Relaxed structures: C2/c BeP2(11-1) on P63/mmc MoTe2(0001)

1 cell of BeP2(11-1) on 6 of MoTe2(0001), with [1-10] along [11-20]; the film is strained by +0.2% and +0.1% in the plane and +0.0% along its normal. The learned potential PET-MAD placed the film on the substrate, for up to three pairs of terminations. DFT then relaxed up to 6 Å on each side of the interface, with the rest of the substrate held and the rest of the film rigid, and the same atoms of each slab alone.

The interface (32 Be, 24 Mo, 64 P and 48 Te atoms), relaxed in r2SCAN+rVV10:
168
Lattice="-7.0916 0 0 1.7729 -9.2123 0 0 0 64" pbc="T T F"
Te -3.551 -8.189 7.572
Te -0.005 -8.189 7.572
Te -5.324 -5.118 7.572
Te -1.778 -5.118 7.572
Te -3.551 -2.047 7.572
Te -0.005 -2.047 7.572
Mo -5.326 -7.164 9.362
Mo -1.78 -7.164 9.362
Mo -3.553 -4.094 9.362
Mo -0.007 -4.094 9.362
Mo -5.326 -1.023 9.362
Mo -1.78 -1.023 9.362
Te -3.552 -8.189 11.156
Te -0.006 -8.189 11.156
Te -5.325 -5.118 11.156
Te -1.779 -5.118 11.156
Te -3.552 -2.047 11.156
Te -0.006 -2.047 11.156
Te -5.319 -7.165 14.633
Te -1.773 -7.165 14.633
Te -3.546 -4.094 14.633
Te 0 -4.094 14.633
Te -5.319 -1.024 14.633
Te -1.773 -1.024 14.633
Mo -3.546 -8.189 16.429
Mo 0 -8.189 16.429
Mo -5.319 -5.118 16.429
Mo -1.773 -5.118 16.429
Mo -3.546 -2.047 16.429
Mo 0 -2.047 16.429
Te -5.319 -7.165 18.224
Te -1.773 -7.165 18.224
Te -3.546 -4.094 18.224
Te 0 -4.094 18.224
Te -5.319 -1.024 18.224
Te -1.773 -1.024 18.224
Te -3.546 -8.189 21.753
Te 0 -8.189 21.753
Te -5.319 -5.118 21.753
Te -1.773 -5.118 21.753
Te -3.546 -2.047 21.753
Te 0 -2.047 21.753
Mo -5.319 -7.165 23.549
Mo -1.773 -7.165 23.549
Mo -3.546 -4.094 23.549
Mo 0 -4.094 23.549
Mo -5.319 -1.024 23.549
Mo -1.773 -1.024 23.549
Te -3.546 -8.189 25.344
Te 0 -8.189 25.344
Te -5.319 -5.118 25.344
Te -1.773 -5.118 25.344
Te -3.546 -2.047 25.344
Te 0 -2.047 25.344
Te -3.536 -4.133 28.826
Te 0.007 -4.132 28.822
Te -5.301 -1.038 28.797
Te -1.773 -1.015 28.822
Te -5.316 -7.19 28.859
Te -1.758 -7.189 28.857
Mo -3.534 -8.236 30.634
Mo -5.31 -5.129 30.636
Mo -1.765 -5.132 30.637
Mo -3.542 -2.081 30.598
Mo 0.013 -2.064 30.574
Mo 0.005 -8.206 30.672
Te -5.282 -7.176 32.424
Te -1.792 -7.177 32.429
Te -3.537 -4.104 32.424
Te 0.008 -4.065 32.405
Te -5.314 -1.096 32.392
Te -1.759 -1.09 32.394
P -1.706 -9.168 35.165
P 1.74 -9.143 35.173
P 0.011 -6.143 35.164
Be -3.523 -6.185 35.536
Be -1.739 -3 35.64
Be -5.317 -3.012 35.65
P -3.521 -8.215 35.968
Be 0.009 -8.112 36.018
P -5.319 -5.114 35.977
P -1.739 -5.098 35.983
P -3.536 -1.977 36.001
P 0.025 -1.942 36.008
Be -3.521 -8.204 38.105
P 0.011 -8.165 38.139
P -5.315 -5.122 38.199
P -1.74 -5.09 38.212
P -3.49 -2.074 38.234
P -0.014 -2.053 38.241
P -5.267 -7.192 38.93
P -1.789 -7.169 38.94
Be -3.548 -4.156 38.866
Be 0.039 -4.134 38.886
P -5.29 -0.98 38.899
Be -1.762 -0.93 38.933
P -3.484 -4.089 41.036
Be -5.289 -1.094 41.044
Be -5.317 -7.117 41.105
Be -1.733 -7.099 41.122
P -0.019 -4.071 41.05
P -1.764 -1.044 41.073
P -5.263 -9.205 41.752
P -1.789 -9.188 41.771
P -3.541 -6.16 41.786
P 0.038 -6.132 41.805
P -5.287 -3.083 41.794
Be -1.759 -3.03 41.849
Be -5.289 -3.104 43.907
P -7.085 -0.003 43.949
P -1.733 -9.187 43.972
P -3.487 -6.159 43.987
P -0.011 -6.141 44.003
P -1.76 -3.051 43.962
Be -3.544 -8.247 44.635
Be 0.044 -8.229 44.651
P -5.284 -5.09 44.683
Be -1.758 -5.041 44.712
P 0.063 -2.063 44.706
P -3.563 -2.045 44.719
P -3.481 -8.192 46.815
P -0.016 -8.174 46.828
Be -5.287 -5.197 46.822
P -1.761 -5.147 46.851
Be -3.503 -1.99 46.9
Be 0.004 -2.008 46.883
P -3.559 -4.079 47.549
P 0.059 -4.096 47.53
P -5.285 -7.186 47.572
Be -1.756 -7.133 47.627
P -5.311 -1.051 47.564
P -1.733 -1.022 47.583
Be -5.286 -7.207 49.685
P -1.757 -7.154 49.74
P 0.009 -4.106 49.727
P -3.504 -4.077 49.75
P -5.258 -1.049 49.765
P -1.781 -1.032 49.781
Be -5.314 -3.138 50.413
Be -1.727 -3.12 50.429
P -5.282 -9.193 50.461
Be -1.755 -9.144 50.491
P 0.066 -6.166 50.484
P -3.56 -6.148 50.498
Be 0 -6.123 52.645
P -5.267 -3.071 52.599
P -1.774 -3.041 52.608
Be -7.06 -0.112 52.608
P -3.531 -0.077 52.625
Be -3.501 -6.09 52.682
P -3.543 -8.193 53.295
P 0.045 -8.21 53.295
P -5.324 -5.152 53.314
P -1.725 -5.109 53.324
P 0.036 -2.084 53.429
Be -3.529 -2.056 53.453
P -3.518 -8.287 55.539
P 0.026 -8.32 55.548
P -5.329 -5.14 55.547
P -1.71 -5.124 55.551
Be 0.032 -2.125 55.584
P -3.531 -1.982 55.62
Be -5.308 -7.248 55.761
Be -1.732 -7.242 55.759
Be -3.525 -4.037 55.852
P 0.033 -4.138 56.449
P -5.344 -1.059 56.45
P -1.703 -1.088 56.446

The strained slab of C2/c BeP2(11-1) alone (32 Be and 64 P atoms), relaxed in r2SCAN+rVV10:
96
Lattice="-7.0916 0 0 1.7729 -9.2123 0 0 0 34.56" pbc="T T F"
P -1.707 -9.202 6.597
P 1.737 -9.176 6.601
P 0.007 -6.128 6.604
Be -3.528 -6.215 7.188
Be -5.316 -3.028 7.283
Be -1.745 -3.025 7.283
P -3.524 -8.262 7.423
Be 0.008 -8.125 7.467
P -5.34 -5.139 7.506
P -1.724 -5.13 7.521
P -3.537 -1.971 7.513
P 0.021 -1.942 7.506
Be -3.525 -8.232 9.581
P 0.008 -8.192 9.612
P -5.321 -5.159 9.728
P -1.742 -5.128 9.747
P -3.492 -2.097 9.753
P -0.02 -2.081 9.753
P -5.271 -7.235 10.439
Be -3.553 -4.184 10.383
Be 0.036 -4.163 10.408
P -5.296 -1 10.411
Be -1.764 -0.947 10.444
P -1.791 -7.213 10.45
P -3.489 -4.122 12.55
Be -5.322 -7.149 12.618
Be -1.738 -7.131 12.635
P -0.024 -4.103 12.563
Be -5.294 -1.126 12.557
P -1.769 -1.076 12.586
P -3.546 -6.192 13.299
P 0.033 -6.164 13.318
P -5.292 -3.116 13.307
P -7.041 -0.025 13.265
P -3.567 -0.008 13.284
Be -1.764 -3.062 13.362
Be -5.294 -3.136 15.42
P -3.492 -6.191 15.5
P -0.016 -6.174 15.516
P -1.765 -3.084 15.475
P -3.511 -0.006 15.485
P 0.001 -0.035 15.462
Be -3.549 -8.28 16.148
Be 0.039 -8.262 16.164
P -5.289 -5.122 16.196
Be -1.763 -5.073 16.226
P -3.568 -2.078 16.233
P 0.058 -2.096 16.219
P -3.487 -8.225 18.328
P -0.021 -8.206 18.341
Be -5.292 -5.229 18.335
P -1.766 -5.179 18.364
Be -3.508 -2.022 18.413
Be -0.001 -2.04 18.396
P 0.054 -4.128 19.043
P -5.29 -7.219 19.085
Be -1.761 -7.165 19.14
P -3.564 -4.111 19.062
P -5.317 -1.083 19.077
P -1.738 -1.055 19.096
Be -5.291 -7.239 21.198
P 0.004 -4.138 21.24
P -1.762 -7.187 21.254
P -3.509 -4.109 21.263
P -5.263 -1.081 21.278
P -1.787 -1.064 21.294
Be -5.319 -3.17 21.926
Be -1.732 -3.152 21.942
Be -1.76 -9.176 22.004
P -3.565 -6.181 22.011
P 0.061 -6.199 21.997
P -7.06 -0.013 21.974
P -5.272 -3.103 24.112
P -1.779 -3.073 24.121
P -3.536 -0.109 24.138
Be 0.027 -0.144 24.121
Be -0.006 -6.155 24.158
Be -3.507 -6.122 24.196
P -3.548 -8.225 24.808
P 0.04 -8.242 24.808
P -5.329 -5.184 24.828
P -1.73 -5.141 24.837
P 0.031 -2.117 24.943
Be -3.534 -2.088 24.966
P 0.021 -8.352 27.061
P -3.523 -8.32 27.052
P -5.334 -5.172 27.06
P -1.715 -5.156 27.064
Be 0.026 -2.158 27.097
P -3.536 -2.014 27.133
Be -5.313 -7.28 27.275
Be -1.737 -7.274 27.272
Be -3.53 -4.069 27.365
P 0.028 -4.171 27.962
P -5.349 -1.091 27.963
P -1.708 -1.12 27.959
